Relaxed point defects in CaCoAs2O7 (P21/c)

Each is one defect in a periodic cell, named by the atoms that it adds and removes. Nearby atoms may have rearranged, and its site needn't be the most stable one. Unless it was free, the lattice is the bulk crystal's, which may come from another functional.

One interstitial O atom (As8Ca4Co4O29), relaxed in r2SCAN+U with the lattice free:
45
Lattice="7.2531 0.014 -0.0917 0.0149 9.0109 -0.0008 3.9324 18.0314 8.6212" pbc="T T T"
O 2.323 2.823 0.229
As 3.426 6.293 0.304
Ca 1.609 9.558 0.377
O 3.328 7.915 0.714
O 4.976 3.154 0.83
O 7.476 7.724 0.988
Co 1.188 4.1 1.25
O 2.922 5.248 1.503
O 7.51 11.379 1.628
O 5.427 9.695 1.933
As 5.89 11.3 2.06
As 6.975 6.856 2.329
O 5.311 6.855 2.491
O 2.432 9.721 2.539
O 7.586 14.304 2.546
Co 3.995 8.477 2.637
O 2.327 12.43 3.232
O 5.525 12.225 3.392
Ca 3.973 14.019 3.672
As 2.224 10.851 3.752
O 7.635 16.701 3.758
O 3.15 16.238 3.947
O 8.072 10.785 4.562
O 3.587 10.322 4.752
Ca 7.249 13.005 4.837
As 8.998 16.173 4.757
O 5.696 14.798 5.118
O 8.896 14.594 5.279
Co 7.227 18.547 5.873
O 3.636 12.72 5.963
O 8.79 17.303 5.97
O 5.911 20.169 6.018
As 4.247 20.168 6.181
As 5.332 15.724 6.449
O 5.796 17.329 6.576
O 3.713 15.645 6.882
O 8.299 21.776 7.006
Co 10.033 22.924 7.257
O 3.746 19.299 7.522
O 6.247 23.871 7.679
O 7.894 19.109 7.796
Ca 9.613 17.465 8.132
As 7.796 20.731 8.206
O 8.899 24.201 8.28
O 3.95 22.521 8.61
